Relaxed structures from a DFT study of an adlayer of atomic C on Mo(111)

They can include metastable forms and reference structures, such as a clean host or a free molecule. Learned potentials proposed many of the starting structures, and made any amorphous part.

A slab (C9Mo84), relaxed in rev-vdW-DF2 with the first 42 atoms held:
93
Lattice="11.7814 0 0 -5.8907 10.203 0 0 0 25" pbc="T T F"
Mo 9.257 0.486 6
Mo 1.683 1.943 6
Mo 5.891 3.401 6
Mo -1.683 4.859 6
Mo 2.525 6.316 6
Mo 6.732 7.774 6
Mo -0.841 9.231 6
Mo 6.732 0.972 6.909
Mo -0.841 2.429 6.909
Mo 3.366 3.887 6.909
Mo 7.574 5.344 6.909
Mo 0 6.802 6.909
Mo 4.208 8.26 6.909
Mo -3.366 9.717 6.909
Mo 0 0 7.818
Mo 4.208 1.458 7.818
Mo 8.415 2.915 7.818
Mo 0.842 4.373 7.818
Mo 5.049 5.83 7.818
Mo -2.525 7.288 7.818
Mo 1.683 8.745 7.818
Mo 9.257 0.486 8.727
Mo 1.683 1.943 8.727
Mo 5.891 3.401 8.727
Mo -1.683 4.859 8.727
Mo 2.525 6.316 8.727
Mo 6.732 7.774 8.727
Mo -0.841 9.231 8.727
Mo 6.732 0.972 9.636
Mo -0.841 2.429 9.636
Mo 3.366 3.887 9.636
Mo 7.574 5.344 9.636
Mo 0 6.802 9.636
Mo 4.208 8.26 9.636
Mo -3.366 9.717 9.636
Mo 0 0 10.545
Mo 4.208 1.458 10.545
Mo 8.415 2.915 10.545
Mo 0.842 4.373 10.545
Mo 5.049 5.83 10.545
Mo -2.525 7.288 10.545
Mo 1.683 8.745 10.545
Mo -1.715 4.844 11.43
Mo 2.554 6.324 11.432
Mo 9.252 0.478 11.486
Mo 1.71 1.93 11.472
Mo 5.893 3.402 11.502
Mo 6.738 7.763 11.526
Mo -0.859 9.251 11.455
Mo -0.027 6.819 12.188
Mo -0.804 2.419 12.346
Mo 6.74 0.967 12.383
Mo 3.39 3.88 12.397
Mo 7.548 5.321 12.384
Mo 4.197 8.269 12.415
Mo -3.392 9.707 12.447
Mo 0.853 4.388 13.188
Mo 0.038 0.038 13.346
Mo 4.219 1.485 13.327
Mo 8.414 2.896 13.339
Mo 5.073 5.8 13.438
Mo -2.542 7.239 13.384
Mo 1.661 8.776 13.362
Mo 2.443 6.327 14.032
Mo -1.668 4.814 14.082
Mo -0.884 9.277 14.134
Mo 9.37 0.527 14.241
Mo 1.755 1.934 14.327
Mo 5.92 3.293 14.301
Mo 6.566 7.836 14.284
Mo 0.012 6.786 14.727
Mo -0.662 2.643 14.991
Mo 6.805 0.867 15.1
Mo 3.25 4.057 15.091
Mo 7.594 5.385 15.075
Mo 4.064 8.185 15.066
Mo -3.215 9.335 15.202
C 2.325 9.448 15.436
C 3.964 6.099 15.469
C -3.609 7.336 15.556
Mo 0.026 0.26 15.901
Mo 0.771 4.679 15.897
Mo 4.127 1.45 15.967
Mo 8.642 2.738 15.955
C 2.085 0.865 16.085
C 10.044 1.279 16.21
C -2.524 4.661 16.244
C -0.619 9.941 16.223
C 4.918 3.317 16.287
Mo 5.448 5.185 16.369
Mo -1.918 6.491 16.367
Mo 0.773 8.511 16.352
C 0.158 6.547 16.845

A slab (C10Mo84), relaxed in rev-vdW-DF2 with the first 42 atoms held:
94
Lattice="11.7814 0 0 -5.8907 10.203 0 0 0 25" pbc="T T F"
Mo 9.257 0.486 6
Mo 1.683 1.943 6
Mo 5.891 3.401 6
Mo -1.683 4.859 6
Mo 2.525 6.316 6
Mo 6.732 7.774 6
Mo -0.841 9.231 6
Mo 6.732 0.972 6.909
Mo -0.841 2.429 6.909
Mo 3.366 3.887 6.909
Mo 7.574 5.344 6.909
Mo 0 6.802 6.909
Mo 4.208 8.26 6.909
Mo -3.366 9.717 6.909
Mo 0 0 7.818
Mo 4.208 1.458 7.818
Mo 8.415 2.915 7.818
Mo 0.842 4.373 7.818
Mo 5.049 5.83 7.818
Mo -2.525 7.288 7.818
Mo 1.683 8.745 7.818
Mo 9.257 0.486 8.727
Mo 1.683 1.943 8.727
Mo 5.891 3.401 8.727
Mo -1.683 4.859 8.727
Mo 2.525 6.316 8.727
Mo 6.732 7.774 8.727
Mo -0.841 9.231 8.727
Mo 6.732 0.972 9.636
Mo -0.841 2.429 9.636
Mo 3.366 3.887 9.636
Mo 7.574 5.344 9.636
Mo 0 6.802 9.636
Mo 4.208 8.26 9.636
Mo -3.366 9.717 9.636
Mo 0 0 10.545
Mo 4.208 1.458 10.545
Mo 8.415 2.915 10.545
Mo 0.842 4.373 10.545
Mo 5.049 5.83 10.545
Mo -2.525 7.288 10.545
Mo 1.683 8.745 10.545
Mo -1.72 4.838 11.435
Mo 2.55 6.326 11.406
Mo -0.855 9.258 11.427
Mo 9.259 0.476 11.49
Mo 1.713 1.926 11.468
Mo 5.894 3.414 11.509
Mo 6.732 7.769 11.532
Mo -0.034 6.82 12.176
Mo -0.812 2.412 12.344
Mo 6.741 0.973 12.387
Mo 3.393 3.872 12.388
Mo 7.543 5.334 12.383
Mo 4.214 8.256 12.451
Mo -3.394 9.7 12.474
Mo 0.849 4.36 13.178
Mo 0.043 0.061 13.313
Mo 4.214 1.502 13.329
Mo 8.416 2.875 13.351
Mo -2.547 7.26 13.39
Mo 1.695 8.784 13.369
Mo 5.05 5.852 13.469
Mo 2.403 6.304 13.952
Mo -1.661 4.795 14.071
Mo -0.874 9.27 14.069
Mo 9.388 0.512 14.254
Mo 5.925 3.333 14.326
Mo 1.765 1.886 14.361
Mo 6.599 7.884 14.379
Mo 0.01 6.772 14.72
Mo -0.652 2.636 15.013
Mo 6.742 0.862 15.092
Mo 3.241 4.045 15.084
Mo 7.612 5.363 15.059
Mo 3.891 8.142 15.323
C 2.24 9.485 15.447
C 3.803 6.061 15.452
C -3.503 7.295 15.506
Mo -2.972 9.276 15.459
Mo 0.781 4.664 15.881
Mo 0.053 0.136 15.954
Mo 4.149 1.556 15.973
Mo 8.642 2.677 15.964
C 2.101 0.823 16.075
C 10.094 1.249 16.211
C -2.533 4.588 16.223
C 5.651 8.353 16.159
C -0.784 9.899 16.183
C 4.928 3.431 16.314
Mo 5.402 5.347 16.324
Mo 0.696 8.51 16.348
Mo -1.874 6.417 16.385
C 0.162 6.547 16.856

A slab (C10Mo84), relaxed in rev-vdW-DF2 with the first 42 atoms held:
94
Lattice="11.7814 0 0 -5.8907 10.203 0 0 0 25" pbc="T T F"
Mo 9.257 0.486 6
Mo 1.683 1.943 6
Mo 5.891 3.401 6
Mo -1.683 4.859 6
Mo 2.525 6.316 6
Mo 6.732 7.774 6
Mo -0.841 9.231 6
Mo 6.732 0.972 6.909
Mo -0.841 2.429 6.909
Mo 3.366 3.887 6.909
Mo 7.574 5.344 6.909
Mo 0 6.802 6.909
Mo 4.208 8.26 6.909
Mo -3.366 9.717 6.909
Mo 0 0 7.818
Mo 4.208 1.458 7.818
Mo 8.415 2.915 7.818
Mo 0.842 4.373 7.818
Mo 5.049 5.83 7.818
Mo -2.525 7.288 7.818
Mo 1.683 8.745 7.818
Mo 9.257 0.486 8.727
Mo 1.683 1.943 8.727
Mo 5.891 3.401 8.727
Mo -1.683 4.859 8.727
Mo 2.525 6.316 8.727
Mo 6.732 7.774 8.727
Mo -0.841 9.231 8.727
Mo 6.732 0.972 9.636
Mo -0.841 2.429 9.636
Mo 3.366 3.887 9.636
Mo 7.574 5.344 9.636
Mo 0 6.802 9.636
Mo 4.208 8.26 9.636
Mo -3.366 9.717 9.636
Mo 0 0 10.545
Mo 4.208 1.458 10.545
Mo 8.415 2.915 10.545
Mo 0.842 4.373 10.545
Mo 5.049 5.83 10.545
Mo -2.525 7.288 10.545
Mo 1.683 8.745 10.545
Mo 2.55 6.315 11.42
Mo -0.869 9.26 11.403
Mo 9.256 0.486 11.472
Mo 1.69 1.946 11.499
Mo 5.904 3.411 11.483
Mo -1.685 4.838 11.455
Mo 6.736 7.777 11.508
Mo -0.011 6.814 12.207
Mo 6.744 0.994 12.372
Mo -0.815 2.402 12.389
Mo 3.381 3.891 12.369
Mo 7.565 5.322 12.376
Mo 4.202 8.266 12.402
Mo -3.396 9.679 12.472
Mo 11.735 0.006 13.339
Mo 4.213 1.512 13.307
Mo 8.457 2.883 13.328
Mo 5.056 5.822 13.338
Mo 1.67 8.786 13.27
Mo 0.852 4.394 13.375
Mo -2.548 7.255 13.38
Mo -0.817 9.287 14.021
Mo -1.708 4.802 14.129
Mo 2.503 6.398 14.058
Mo 9.257 0.449 14.304
Mo 5.927 3.393 14.312
Mo 6.577 7.83 14.342
Mo 1.774 1.719 14.361
Mo -0.054 6.807 14.774
Mo 6.729 1.03 15.03
Mo -0.632 2.591 15.022
Mo 3.196 3.997 15.031
Mo 7.644 5.347 15.053
Mo 3.842 8.24 15.2
C 1.194 3.494 15.414
Mo -2.921 9.28 15.395
C -3.511 7.308 15.467
Mo 5.075 5.768 15.936
Mo -5.851 10.186 15.95
Mo 4.187 1.599 15.97
Mo 8.679 2.681 15.972
C 2.111 0.722 16.112
C 3.027 6.039 16.117
C 5.586 8.079 16.129
Mo 0.888 8.649 16.15
C -0.694 9.986 16.094
C 10.059 1.131 16.163
C 4.918 3.594 16.155
C -2.525 4.63 16.268
Mo 1.186 5.366 16.349
Mo -1.917 6.498 16.419
C 0.035 6.997 16.988
